Relaxed structures from a DFT study of these cases:
- a 2-atom Cu cluster on Si(100)-(2×1), with one Cl on each dimer atom
- a single Cu adatom on Si(100)-(2×1), with one Cl on each dimer atom
- a 3-atom Cu cluster on Si(100)-(2×1), with one Cl on each dimer atom
- a 4-atom Cu cluster on Si(100)-(2×1), with one Cl on each dimer atom
- a 5-atom Cu cluster on Si(100)-(2×1), with one Cl on each dimer atom
- a 6-atom Cu cluster on Si(100)-(2×1), with one Cl on each dimer atom

They can include metastable forms and reference structures, such as a clean host or a free molecule. Learned potentials proposed many of the starting structures, and made any amorphous part.

A slab (Cl8Cu6H16Si56), relaxed in PBEsol with the first 32 atoms held:
86
Lattice="10.8715 0 0 0 10.8715 0 0 0 29.4" pbc="T T F"
H 0.806 0.807 2.004
H 6.24 0.805 2
H 1.913 1.914 2.004
H 7.35 1.915 2
H 3.524 3.525 2.004
H 8.958 3.523 2
H 4.631 4.632 2.004
H 10.068 4.633 2
H 0.804 6.241 2
H 6.241 6.242 2.004
H 1.914 7.351 2
H 7.349 7.35 2.004
H 3.522 8.959 2
H 8.959 8.96 2.004
H 4.632 10.069 2
H 10.066 10.068 2.004
Si 0 0.001 2.927
Si 5.436 0.001 2.927
Si 2.718 2.719 2.927
Si 8.154 2.719 2.927
Si 0 5.437 2.927
Si 5.436 5.437 2.927
Si 2.718 8.155 2.927
Si 8.154 8.155 2.927
Si 4.077 1.36 4.286
Si 9.513 1.36 4.286
Si 1.359 4.078 4.286
Si 6.795 4.078 4.286
Si 4.077 6.796 4.286
Si 9.513 6.796 4.286
Si 1.359 9.514 4.286
Si 6.795 9.514 4.286
Si 8.135 0.012 5.634
Si 5.45 2.692 5.631
Si 2.704 5.463 5.632
Si 0.019 8.144 5.634
Si 5.429 8.163 5.622
Si 2.726 10.866 5.622
Si 10.852 2.737 5.651
Si 8.173 5.419 5.651
Si 1.355 1.352 6.95
Si 4.077 4.077 6.91
Si 9.511 9.513 6.928
Si 6.797 6.802 6.95
Si 4.077 9.514 6.989
Si 6.772 1.331 7.054
Si 9.512 4.077 7.081
Si 1.382 6.824 7.054
Si 2.717 2.745 8.243
Si 5.434 5.411 8.245
Si 8.154 8.178 8.271
Si 10.87 10.846 8.27
Si 8.121 2.676 8.417
Si 0.032 5.477 8.417
Si 2.765 8.205 8.425
Si 5.389 10.822 8.427
Si 9.509 1.267 9.686
Si 1.418 4.071 9.688
Si 6.733 4.082 9.688
Si 9.517 6.887 9.686
Si 3.969 1.494 9.798
Si 4.175 6.665 9.793
Si 6.88 9.391 9.864
Si 1.271 9.625 9.856
Cu 3.264 8.651 10.602
Cu 4.912 10.403 10.609
Si 0.309 2.386 10.843
Si 7.851 5.762 10.842
Si 2.016 0.754 10.933
Si 4.93 3.266 10.941
Si 3.219 4.893 10.94
Si 6.132 7.378 10.928
Si 10.341 8.669 10.966
Si 8.687 10.354 10.964
Cu 4.975 8.829 12.415
Cu 3.24 10.223 12.426
Cu 2.496 7.854 12.649
Cu 5.682 0.322 12.666
Cl 10.607 2.95 12.742
Cl 8.428 5.207 12.743
Cl 8.11 0.061 12.936
Cl 5.498 2.657 12.922
Cl 2.654 5.514 12.916
Cl 0.055 8.1 12.936
Cl 2.021 0.905 13.209
Cl 6.081 7.195 13.204

A slab (Cl8Cu6H16Si56), relaxed in rev-vdW-DF2 with the first 32 atoms held:
86
Lattice="10.8715 0 0 0 10.8715 0 0 0 29.4" pbc="T T F"
H 0.806 0.807 2.004
H 6.24 0.805 2
H 1.913 1.914 2.004
H 7.35 1.915 2
H 3.524 3.525 2.004
H 8.958 3.523 2
H 4.631 4.632 2.004
H 10.068 4.633 2
H 0.804 6.241 2
H 6.241 6.242 2.004
H 1.914 7.351 2
H 7.349 7.35 2.004
H 3.522 8.959 2
H 8.959 8.96 2.004
H 4.632 10.069 2
H 10.066 10.068 2.004
Si 0 0.001 2.927
Si 5.436 0.001 2.927
Si 2.718 2.719 2.927
Si 8.154 2.719 2.927
Si 0 5.437 2.927
Si 5.436 5.437 2.927
Si 2.718 8.155 2.927
Si 8.154 8.155 2.927
Si 4.077 1.36 4.286
Si 9.513 1.36 4.286
Si 1.359 4.078 4.286
Si 6.795 4.078 4.286
Si 4.077 6.796 4.286
Si 9.513 6.796 4.286
Si 1.359 9.514 4.286
Si 6.795 9.514 4.286
Si 8.133 0.013 5.647
Si 5.45 2.691 5.645
Si 2.705 5.464 5.646
Si 0.021 8.143 5.647
Si 5.424 8.168 5.639
Si 2.731 10.86 5.638
Si 10.854 2.735 5.662
Si 8.171 5.421 5.662
Si 4.077 4.076 6.934
Si 9.511 9.513 6.946
Si 1.359 1.35 6.968
Si 6.792 6.804 6.969
Si 4.077 9.514 7.037
Si 6.767 1.327 7.084
Si 9.511 4.077 7.1
Si 1.387 6.828 7.084
Si 2.716 2.744 8.278
Si 5.435 5.41 8.28
Si 8.158 8.173 8.299
Si 10.866 10.851 8.297
Si 0.034 5.476 8.45
Si 8.119 2.678 8.451
Si 2.766 8.206 8.49
Si 5.388 10.823 8.492
Si 9.508 1.271 9.728
Si 1.414 4.067 9.734
Si 6.737 4.084 9.737
Si 9.518 6.882 9.728
Si 4.182 6.66 9.849
Si 3.96 1.498 9.856
Si 6.893 9.381 9.911
Si 1.259 9.635 9.903
Cu 3.246 8.643 10.712
Cu 4.931 10.411 10.717
Si 0.304 2.385 10.907
Si 7.855 5.764 10.909
Si 2.02 0.748 11.019
Si 4.934 3.27 11.005
Si 3.21 4.89 11.003
Si 6.125 7.383 11.012
Si 10.337 8.662 11.025
Si 8.691 10.359 11.023
Cu 4.989 8.83 12.552
Cu 3.234 10.226 12.561
Cu 5.684 0.331 12.815
Cl 10.577 2.944 12.807
Cl 8.453 5.226 12.814
Cu 2.494 7.849 12.798
Cl 8.2 0.063 13.024
Cl 5.517 2.739 13.013
Cl 2.623 5.431 13.004
Cl 10.836 8.1 13.025
Cl 2.07 0.986 13.33
Cl 6.004 7.095 13.315
